Relaxed structures from a DFT study of the fcc Cu(001) / bcc W(001) junction

They can include metastable forms and reference structures, such as a clean host or a free molecule. Learned potentials proposed many of the starting structures, and made any amorphous part.

The stack (Cu53W34), relaxed in r2SCAN under constraints:
87
Lattice="7.1187 0 0 0 7.1187 0 0 0 36" pbc="T T F"
Cu 1.78 0 6.5
Cu 5.339 0 6.5
Cu 0 1.78 6.5
Cu 3.559 1.78 6.5
Cu 1.78 3.559 6.5
Cu 5.339 3.559 6.5
Cu 0 5.339 6.5
Cu 3.559 5.339 6.5
Cu 0 0 8.299
Cu 3.559 0 8.299
Cu 1.78 1.78 8.299
Cu 5.339 1.78 8.299
Cu 0 3.559 8.299
Cu 3.559 3.559 8.299
Cu 1.78 5.339 8.299
Cu 5.339 5.339 8.299
Cu 1.78 0 10.099
Cu 5.339 0 10.099
Cu 0 1.78 10.099
Cu 3.559 1.78 10.099
Cu 1.78 3.559 10.099
Cu 5.339 3.559 10.099
Cu 0 5.339 10.099
Cu 3.559 5.339 10.099
Cu 3.564 0.013 11.883
Cu 1.787 1.789 11.881
Cu 5.338 1.782 11.917
Cu 7.109 3.546 11.883
Cu 3.559 3.558 11.914
Cu 1.779 5.341 11.907
Cu 5.334 5.329 11.88
Cu 0 7.116 11.906
Cu 1.816 0.06 13.668
Cu 0.032 1.79 13.69
Cu 3.556 1.783 13.73
Cu 1.75 3.536 13.687
Cu 5.33 3.564 13.728
Cu 7.077 5.278 13.663
Cu 3.587 5.383 13.673
Cu 5.322 7.08 13.679
Cu 1.766 5.412 15.32
Cu 0.008 7.013 15.343
Cu 5.407 1.67 15.409
Cu 3.49 3.709 15.418
Cu 3.631 0.006 15.648
Cu 7.018 3.531 15.607
Cu 1.87 1.8 15.662
Cu 5.286 5.329 15.733
Cu 7.118 1.28 17.177
Cu 4.293 2.557 17.205
Cu 1.647 4.016 17.173
Cu 1.989 6.699 17.375
Cu 6.916 5.779 17.51
W 4.896 0.292 18.268
W 3.834 4.929 18.263
W 2.203 1.898 18.444
W 6.44 3.385 18.388
W 0.062 1.166 19.83
W 1.477 4.083 19.824
W 4.339 2.623 19.869
W 5.784 5.473 19.907
W 2.899 6.886 19.897
W 5.045 0.486 21.437
W 6.482 3.325 21.45
W 3.624 4.759 21.436
W 2.19 1.918 21.459
W 0.778 6.185 21.46
W 0.065 1.201 23.017
W 4.336 2.622 23.015
W 1.489 4.045 23.016
W 5.758 5.468 23.025
W 2.914 6.897 23.024
W 5.048 0.487 24.592
W 2.201 1.911 24.592
W 6.472 3.335 24.592
W 3.624 4.759 24.592
W 0.777 6.182 24.592
W 0.065 1.199 26.171
W 4.336 2.623 26.171
W 1.489 4.047 26.171
W 5.76 5.47 26.171
W 2.913 6.894 26.171
W 5.048 0.487 27.751
W 2.201 1.911 27.751
W 6.472 3.335 27.751
W 3.624 4.759 27.751
W 0.777 6.182 27.751

The stack (Cu53W35), relaxed in r2SCAN under constraints:
88
Lattice="7.1187 0 0 0 7.1187 0 0 0 36" pbc="T T F"
Cu 1.78 0 6.5
Cu 5.339 0 6.5
Cu 0 1.78 6.5
Cu 3.559 1.78 6.5
Cu 1.78 3.559 6.5
Cu 5.339 3.559 6.5
Cu 0 5.339 6.5
Cu 3.559 5.339 6.5
Cu 0 0 8.299
Cu 3.559 0 8.299
Cu 1.78 1.78 8.299
Cu 5.339 1.78 8.299
Cu 0 3.559 8.299
Cu 3.559 3.559 8.299
Cu 1.78 5.339 8.299
Cu 5.339 5.339 8.299
Cu 1.78 0 10.099
Cu 5.339 0 10.099
Cu 0 1.78 10.099
Cu 3.559 1.78 10.099
Cu 1.78 3.559 10.099
Cu 5.339 3.559 10.099
Cu 0 5.339 10.099
Cu 3.559 5.339 10.099
Cu 1.78 1.781 11.925
Cu 5.34 1.78 11.867
Cu 3.584 3.576 11.9
Cu 7.102 3.585 11.901
Cu 1.779 5.338 11.866
Cu 5.339 5.338 11.928
Cu 3.576 7.093 11.9
Cu 7.093 7.102 11.9
Cu 3.659 1.763 13.625
Cu 7.023 1.799 13.629
Cu 1.796 3.659 13.628
Cu 1.758 7.021 13.623
Cu 5.353 3.602 13.789
Cu 3.602 5.324 13.783
Cu 7.073 5.35 13.789
Cu 5.328 7.075 13.784
Cu 1.785 1.781 15.052
Cu 3.37 0.023 15.543
Cu 5.338 1.772 15.531
Cu 1.774 5.342 15.528
Cu 0.031 0.191 15.56
Cu 3.537 3.372 15.561
Cu 0.191 3.531 15.571
Cu 5.329 5.344 15.834
Cu 1.749 1.776 17.275
Cu 5.85 3.277 17.345
Cu 0.266 5.868 17.347
Cu 4.773 0.288 17.352
Cu 3.253 4.801 17.352
W 6.784 1.09 18.614
W 3.842 2.467 18.614
W 1.069 3.863 18.615
W 2.441 6.81 18.615
W 5.316 5.34 18.704
W 4.603 0.361 20.135
W 1.755 1.778 20.145
W 6.025 3.196 20.134
W 3.173 4.627 20.135
W 0.337 6.049 20.135
W 6.74 1.067 21.722
W 3.889 2.49 21.722
W 1.044 3.912 21.722
W 5.315 5.338 21.737
W 2.467 6.763 21.722
W 4.604 0.355 23.293
W 1.756 1.778 23.293
W 6.026 3.202 23.292
W 3.179 4.626 23.293
W 0.332 6.049 23.293
W 6.739 1.066 24.869
W 3.892 2.49 24.869
W 1.044 3.914 24.869
W 5.315 5.337 24.869
W 2.468 6.761 24.869
W 4.603 0.354 26.448
W 1.756 1.778 26.448
W 6.027 3.202 26.448
W 3.18 4.625 26.448
W 0.332 6.049 26.448
W 6.739 1.066 28.027
W 3.892 2.49 28.027
W 1.044 3.914 28.027
W 5.315 5.337 28.027
W 2.468 6.761 28.027

The stack (Cu52W32), relaxed in r2SCAN under constraints:
84
Lattice="7.1187 0 0 0 7.1187 0 0 0 36" pbc="T T F"
Cu 1.78 0 6.5
Cu 5.339 0 6.5
Cu 0 1.78 6.5
Cu 3.559 1.78 6.5
Cu 1.78 3.559 6.5
Cu 5.339 3.559 6.5
Cu 0 5.339 6.5
Cu 3.559 5.339 6.5
Cu 0 0 8.299
Cu 3.559 0 8.299
Cu 1.78 1.78 8.299
Cu 5.339 1.78 8.299
Cu 0 3.559 8.299
Cu 3.559 3.559 8.299
Cu 1.78 5.339 8.299
Cu 5.339 5.339 8.299
Cu 1.78 0 10.099
Cu 5.339 0 10.099
Cu 0 1.78 10.099
Cu 3.559 1.78 10.099
Cu 1.78 3.559 10.099
Cu 5.339 3.559 10.099
Cu 0 5.339 10.099
Cu 3.559 5.339 10.099
Cu 1.782 1.782 11.898
Cu 5.344 1.783 11.897
Cu 0.007 3.554 11.92
Cu 3.553 3.583 11.888
Cu 1.798 5.34 11.905
Cu 5.319 5.34 11.894
Cu 0.007 7.116 11.885
Cu 3.551 7.101 11.896
Cu 3.556 1.784 13.635
Cu 0.015 5.366 13.63
Cu 0.029 1.736 13.685
Cu 1.852 3.599 13.719
Cu 5.264 3.597 13.668
Cu 1.808 7.095 13.72
Cu 5.306 7.087 13.667
Cu 3.523 5.346 13.841
Cu 7.074 3.631 15.231
Cu 5.273 1.743 15.323
Cu 1.936 1.84 15.424
Cu 0.032 6.995 15.421
Cu 3.503 0.044 15.611
Cu 5.346 5.422 15.559
Cu 3.733 3.561 15.815
Cu 1.71 5.188 15.92
Cu 0.033 1.832 16.72
W 6.492 4.227 17.643
W 3.661 5.607 17.649
Cu 4.932 1.322 17.672
Cu 2.198 2.835 17.662
Cu 0.909 6.944 17.685
W 5.788 6.318 19.049
W 2.932 0.623 19.09
W 4.354 3.529 19.057
W 1.503 4.904 19.089
W 0.056 2.087 19.155
W 5.051 1.352 20.627
W 2.21 2.777 20.631
W 0.806 7.049 20.633
W 6.48 4.209 20.677
W 3.65 5.633 20.663
W 2.922 0.645 22.229
W 0.083 2.07 22.238
W 4.352 3.486 22.218
W 1.508 4.914 22.219
W 5.776 6.349 22.214
W 5.065 1.359 23.796
W 2.217 2.783 23.796
W 6.488 4.207 23.796
W 3.641 5.631 23.796
W 0.793 7.054 23.796
W 2.929 0.648 25.375
W 0.081 2.071 25.375
W 4.353 3.495 25.375
W 1.505 4.919 25.375
W 5.776 6.342 25.375
W 5.065 1.359 26.954
W 2.217 2.783 26.954
W 6.488 4.207 26.954
W 3.641 5.631 26.954
W 0.793 7.054 26.954

The stack (Cu53W32), relaxed in r2SCAN under constraints:
85
Lattice="7.1187 0 0 0 7.1187 0 0 0 36" pbc="T T F"
Cu 1.78 0 6.5
Cu 5.339 0 6.5
Cu 0 1.78 6.5
Cu 3.559 1.78 6.5
Cu 1.78 3.559 6.5
Cu 5.339 3.559 6.5
Cu 0 5.339 6.5
Cu 3.559 5.339 6.5
Cu 0 0 8.299
Cu 3.559 0 8.299
Cu 1.78 1.78 8.299
Cu 5.339 1.78 8.299
Cu 0 3.559 8.299
Cu 3.559 3.559 8.299
Cu 1.78 5.339 8.299
Cu 5.339 5.339 8.299
Cu 1.78 0 10.099
Cu 5.339 0 10.099
Cu 0 1.78 10.099
Cu 3.559 1.78 10.099
Cu 1.78 3.559 10.099
Cu 5.339 3.559 10.099
Cu 0 5.339 10.099
Cu 3.559 5.339 10.099
Cu 0.008 0.008 11.896
Cu 1.778 1.769 11.899
Cu 5.342 1.776 11.901
Cu 3.561 3.57 11.899
Cu 7.116 3.563 11.902
Cu 5.331 5.331 11.897
Cu 1.79 5.351 11.896
Cu 3.549 7.107 11.896
Cu 0.02 1.77 13.701
Cu 3.552 1.757 13.656
Cu 1.787 3.582 13.656
Cu 5.32 3.568 13.7
Cu 0.021 5.385 13.662
Cu 5.318 7.074 13.663
Cu 3.538 5.372 13.757
Cu 1.8 7.086 13.758
Cu 5.301 1.633 15.346
Cu 0.038 3.708 15.345
Cu 1.893 1.75 15.438
Cu 3.447 3.589 15.437
Cu 5.335 5.398 15.521
Cu 0.004 7.06 15.523
Cu 3.539 0.003 15.799
Cu 1.801 5.335 15.804
Cu 0.138 1.993 16.884
Cu 5.203 3.35 16.884
Cu 5.303 1.024 17.801
Cu 2.671 2.673 17.75
Cu 0.038 4.322 17.798
W 4.053 5.504 17.831
W 1.29 6.961 17.831
W 3.342 0.506 19.284
W 0.538 1.947 19.331
W 4.804 3.399 19.331
W 2 4.84 19.283
W 6.231 6.232 19.29
W 5.525 1.246 20.836
W 2.671 2.673 20.83
W 6.936 4.1 20.836
W 4.093 5.523 20.881
W 1.249 6.941 20.881
W 3.38 0.546 22.432
W 0.529 1.96 22.443
W 4.814 3.385 22.443
W 1.962 4.799 22.432
W 6.231 6.232 22.43
W 5.519 1.249 24.006
W 2.671 2.672 24.006
W 6.943 4.096 24.006
W 4.095 5.52 24.006
W 1.248 6.944 24.006
W 3.383 0.537 25.586
W 0.536 1.96 25.586
W 4.807 3.384 25.586
W 1.959 4.808 25.586
W 6.231 6.232 25.586
W 5.519 1.249 27.165
W 2.671 2.672 27.165
W 6.943 4.096 27.165
W 4.095 5.52 27.165
W 1.248 6.944 27.165

The stack (Cu53W35), relaxed in r2SCAN under constraints:
88
Lattice="7.1187 0 0 0 7.1187 0 0 0 36" pbc="T T F"
Cu 1.78 0 6.5
Cu 5.339 0 6.5
Cu 0 1.78 6.5
Cu 3.559 1.78 6.5
Cu 1.78 3.559 6.5
Cu 5.339 3.559 6.5
Cu 0 5.339 6.5
Cu 3.559 5.339 6.5
Cu 0 0 8.299
Cu 3.559 0 8.299
Cu 1.78 1.78 8.299
Cu 5.339 1.78 8.299
Cu 0 3.559 8.299
Cu 3.559 3.559 8.299
Cu 1.78 5.339 8.299
Cu 5.339 5.339 8.299
Cu 1.78 0 10.099
Cu 5.339 0 10.099
Cu 0 1.78 10.099
Cu 3.559 1.78 10.099
Cu 1.78 3.559 10.099
Cu 5.339 3.559 10.099
Cu 0 5.339 10.099
Cu 3.559 5.339 10.099
Cu 3.547 0.007 11.901
Cu 1.79 1.789 11.895
Cu 5.346 1.792 11.9
Cu 0.007 3.549 11.895
Cu 3.552 3.57 11.895
Cu 1.769 5.33 11.895
Cu 5.332 5.326 11.9
Cu 0.013 7.112 11.901
Cu 5.34 0 13.633
Cu 1.779 0 13.729
Cu 0.072 1.787 13.678
Cu 3.553 1.852 13.678
Cu 5.339 3.56 13.729
Cu 0.007 5.268 13.68
Cu 3.488 5.332 13.677
Cu 1.779 3.56 13.786
Cu 3.615 0.247 15.42
Cu 5.587 1.724 15.421
Cu 5.089 5.393 15.422
Cu 7.063 6.872 15.425
Cu 1.715 1.739 15.646
Cu 3.6 3.493 15.644
Cu 7.076 3.625 15.648
Cu 1.847 5.382 15.648
Cu 1.78 3.562 17.338
Cu 0.192 0.92 17.365
Cu 4.423 1.971 17.361
Cu 6.258 5.159 17.36
Cu 3.368 6.212 17.366
W 2.398 1.345 18.639
W 6.674 2.95 18.635
W 4.005 4.18 18.634
W 1.164 5.784 18.638
W 5.34 0.005 18.703
W 1.78 3.564 20.126
W 0.344 0.728 20.17
W 4.617 2.127 20.17
W 6.063 5.002 20.17
W 3.217 6.401 20.17
W 2.482 1.428 21.743
W 6.763 2.862 21.742
W 3.916 4.266 21.742
W 1.078 5.7 21.743
W 5.34 0.005 21.765
W 0.356 0.72 23.316
W 4.625 2.14 23.316
W 1.78 3.564 23.312
W 6.054 4.988 23.316
W 3.204 6.409 23.316
W 5.339 0.005 24.891
W 2.492 1.429 24.891
W 6.763 2.853 24.891
W 3.915 4.276 24.891
W 1.068 5.7 24.891
W 0.356 0.717 26.471
W 4.627 2.141 26.471
W 1.78 3.564 26.471
W 6.051 4.988 26.471
W 3.204 6.412 26.471
W 5.339 0.005 28.05
W 2.492 1.429 28.05
W 6.763 2.853 28.05
W 3.915 4.276 28.05
W 1.068 5.7 28.05

The stack (Cu54W32), relaxed in r2SCAN under constraints:
86
Lattice="7.1187 0 0 0 7.1187 0 0 0 36" pbc="T T F"
Cu 1.78 0 6.5
Cu 5.339 0 6.5
Cu 0 1.78 6.5
Cu 3.559 1.78 6.5
Cu 1.78 3.559 6.5
Cu 5.339 3.559 6.5
Cu 0 5.339 6.5
Cu 3.559 5.339 6.5
Cu 0 0 8.299
Cu 3.559 0 8.299
Cu 1.78 1.78 8.299
Cu 5.339 1.78 8.299
Cu 0 3.559 8.299
Cu 3.559 3.559 8.299
Cu 1.78 5.339 8.299
Cu 5.339 5.339 8.299
Cu 1.78 0 10.099
Cu 5.339 0 10.099
Cu 0 1.78 10.099
Cu 3.559 1.78 10.099
Cu 1.78 3.559 10.099
Cu 5.339 3.559 10.099
Cu 0 5.339 10.099
Cu 3.559 5.339 10.099
Cu 1.775 1.783 11.892
Cu 5.339 1.773 11.91
Cu 0.003 3.558 11.887
Cu 3.555 3.566 11.915
Cu 1.787 5.341 11.896
Cu 5.34 5.344 11.895
Cu 3.557 7.112 11.895
Cu 7.111 7.116 11.897
Cu 1.746 0 13.692
Cu 0.018 1.78 13.692
Cu 3.529 1.754 13.662
Cu 1.744 3.566 13.703
Cu 5.372 3.584 13.662
Cu 0.038 5.333 13.693
Cu 3.554 5.362 13.721
Cu 5.342 7.096 13.715
Cu 5.361 1.833 15.354
Cu 3.536 3.509 15.354
Cu 3.407 0.033 15.478
Cu 5.502 5.3 15.459
Cu 0.05 0.001 15.564
Cu 1.682 1.796 15.572
Cu 1.737 5.328 15.584
Cu 0.069 3.548 15.678
Cu 5.189 0.197 16.993
Cu 3.775 5.143 16.986
Cu 3.419 1.988 17.211
Cu 5.394 3.238 17.321
W 0.317 1.245 17.982
W 1.606 4.061 17.991
Cu 6.105 5.433 18.068
Cu 2.959 6.971 18.166
W 5.266 0.594 19.477
W 2.344 1.973 19.526
W 6.701 3.339 19.51
W 3.791 4.713 19.479
W 0.953 6.21 19.5
W 4.526 2.654 21.049
W 5.936 5.517 21.022
W 3.112 6.91 21.03
W 0.257 1.226 21.08
W 1.675 4.084 21.082
W 5.237 0.512 22.637
W 2.397 1.939 22.641
W 6.656 3.369 22.638
W 3.815 4.797 22.638
W 0.966 6.214 22.625
W 0.256 1.231 24.206
W 4.527 2.654 24.206
W 1.68 4.078 24.206
W 5.951 5.502 24.206
W 3.103 6.925 24.206
W 5.239 0.519 25.786
W 2.392 1.942 25.786
W 6.663 3.366 25.786
W 3.815 4.79 25.786
W 0.968 6.214 25.786
W 0.256 1.231 27.365
W 4.527 2.654 27.365
W 1.68 4.078 27.365
W 5.951 5.502 27.365
W 3.103 6.925 27.365

The stack (Cu56W35), relaxed in r2SCAN under constraints:
91
Lattice="7.1187 0 0 0 7.1187 0 0 0 36" pbc="T T F"
Cu 1.78 0 6.5
Cu 5.339 0 6.5
Cu 0 1.78 6.5
Cu 3.559 1.78 6.5
Cu 1.78 3.559 6.5
Cu 5.339 3.559 6.5
Cu 0 5.339 6.5
Cu 3.559 5.339 6.5
Cu 0 0 8.299
Cu 3.559 0 8.299
Cu 1.78 1.78 8.299
Cu 5.339 1.78 8.299
Cu 0 3.559 8.299
Cu 3.559 3.559 8.299
Cu 1.78 5.339 8.299
Cu 5.339 5.339 8.299
Cu 1.78 0 10.099
Cu 5.339 0 10.099
Cu 0 1.78 10.099
Cu 3.559 1.78 10.099
Cu 1.78 3.559 10.099
Cu 5.339 3.559 10.099
Cu 0 5.339 10.099
Cu 3.559 5.339 10.099
Cu 7.117 0.003 11.892
Cu 1.778 1.78 11.903
Cu 5.336 1.778 11.892
Cu 0.001 3.562 11.903
Cu 3.559 3.557 11.903
Cu 1.782 5.338 11.903
Cu 5.342 5.341 11.892
Cu 3.561 7.115 11.892
Cu 1.78 0 13.683
Cu 5.339 0 13.704
Cu 3.573 1.749 13.694
Cu 7.088 1.766 13.694
Cu 1.78 3.559 13.689
Cu 5.339 3.559 13.683
Cu 3.59 5.353 13.694
Cu 7.105 5.37 13.694
Cu 1.757 1.733 15.421
Cu 3.607 3.537 15.421
Cu 7.071 3.581 15.421
Cu 1.802 5.386 15.421
Cu 7.07 0.021 15.559
Cu 5.318 1.732 15.56
Cu 5.36 5.387 15.56
Cu 3.608 7.098 15.559
Cu 1.78 3.559 16.972
Cu 1.78 0 17.199
Cu 5.339 3.559 17.203
Cu 3.416 1.777 17.344
Cu 7.114 1.925 17.343
Cu 3.563 5.194 17.343
Cu 0.143 5.341 17.343
Cu 5.339 0 17.664
W 0.419 0.452 19.359
W 4.887 2.192 19.363
W 1.78 3.56 19.425
W 5.791 4.927 19.363
W 3.141 6.667 19.359
W 5.339 0 20.866
W 2.49 1.478 20.896
W 6.814 2.851 20.896
W 3.864 4.268 20.896
W 1.07 5.641 20.896
W 0.357 0.696 22.476
W 4.643 2.136 22.477
W 1.78 3.559 22.524
W 6.035 4.983 22.477
W 3.203 6.423 22.476
W 5.339 0 24.048
W 2.496 1.424 24.046
W 6.763 2.843 24.046
W 3.915 4.276 24.046
W 1.064 5.695 24.046
W 0.356 0.712 25.623
W 4.628 2.136 25.623
W 1.78 3.559 25.623
W 6.051 4.983 25.623
W 3.204 6.407 25.623
W 5.339 0 27.203
W 2.492 1.424 27.203
W 6.763 2.848 27.203
W 3.916 4.271 27.203
W 1.068 5.695 27.203
W 0.356 0.712 28.782
W 4.628 2.136 28.782
W 1.78 3.559 28.782
W 6.051 4.983 28.782
W 3.204 6.407 28.782

One of the parted halves (Cu56), relaxed in r2SCAN with the first 24 atoms held:
56
Lattice="7.1187 0 0 0 7.1187 0 0 0 36" pbc="T T F"
Cu 1.78 0 6.5
Cu 5.339 0 6.5
Cu 0 1.78 6.5
Cu 3.559 1.78 6.5
Cu 1.78 3.559 6.5
Cu 5.339 3.559 6.5
Cu 0 5.339 6.5
Cu 3.559 5.339 6.5
Cu 0 0 8.299
Cu 3.559 0 8.299
Cu 1.78 1.78 8.299
Cu 5.339 1.78 8.299
Cu 0 3.559 8.299
Cu 3.559 3.559 8.299
Cu 1.78 5.339 8.299
Cu 5.339 5.339 8.299
Cu 1.78 0 10.099
Cu 5.339 0 10.099
Cu 0 1.78 10.099
Cu 3.559 1.78 10.099
Cu 1.78 3.559 10.099
Cu 5.339 3.559 10.099
Cu 0 5.339 10.099
Cu 3.559 5.339 10.099
Cu 0 0 11.896
Cu 3.559 0 11.896
Cu 1.779 1.779 11.896
Cu 5.338 1.78 11.896
Cu 3.558 3.56 11.896
Cu 7.118 3.559 11.896
Cu 1.779 5.339 11.896
Cu 5.338 5.339 11.896
Cu 1.78 0.001 13.692
Cu 5.338 0 13.692
Cu 0 1.78 13.692
Cu 3.558 1.779 13.692
Cu 1.777 3.559 13.692
Cu 5.337 3.559 13.692
Cu 3.558 5.339 13.692
Cu 7.118 5.339 13.692
Cu -0.001 0 15.501
Cu 3.559 0 15.501
Cu 1.778 1.779 15.502
Cu 5.338 1.779 15.501
Cu 3.558 3.559 15.501
Cu 7.117 3.558 15.501
Cu 1.778 5.339 15.501
Cu 5.338 5.339 15.501
Cu 5.337 0 17.247
Cu 0 1.778 17.249
Cu 3.558 1.78 17.247
Cu 1.779 3.561 17.246
Cu 5.339 3.557 17.247
Cu 3.558 5.338 17.246
Cu 7.115 5.339 17.245
Cu 1.778 7.117 17.247

One of the parted halves (W35), relaxed in r2SCAN with the first 15 atoms held:
35
Lattice="7.1187 0 0 0 7.1187 0 0 0 36" pbc="T T F"
W 0.256 1.231 24.206
W 4.527 2.654 24.206
W 1.68 4.078 24.206
W 5.951 5.502 24.206
W 3.103 6.925 24.206
W 5.239 0.519 25.786
W 2.392 1.942 25.786
W 6.663 3.366 25.786
W 3.815 4.79 25.786
W 0.968 6.214 25.786
W 0.256 1.231 27.365
W 4.527 2.654 27.365
W 1.68 4.078 27.365
W 5.951 5.502 27.365
W 3.103 6.925 27.365
W 4.278 2.602 18.019
W 1.861 4.115 18.038
W 5.762 5.455 18.036
W 3.352 6.991 18.021
W 0.259 1.228 18.067
W 6.665 3.36 19.412
W 0.965 6.219 19.412
W 5.288 0.533 19.48
W 2.344 1.929 19.481
W 3.813 4.791 19.502
W 0.256 1.23 21.093
W 4.528 2.658 21.067
W 1.664 4.08 21.07
W 5.965 5.499 21.069
W 3.103 6.923 21.067
W 5.244 0.518 22.628
W 2.387 1.944 22.629
W 6.663 3.367 22.625
W 3.815 4.79 22.634
W 0.968 6.213 22.625
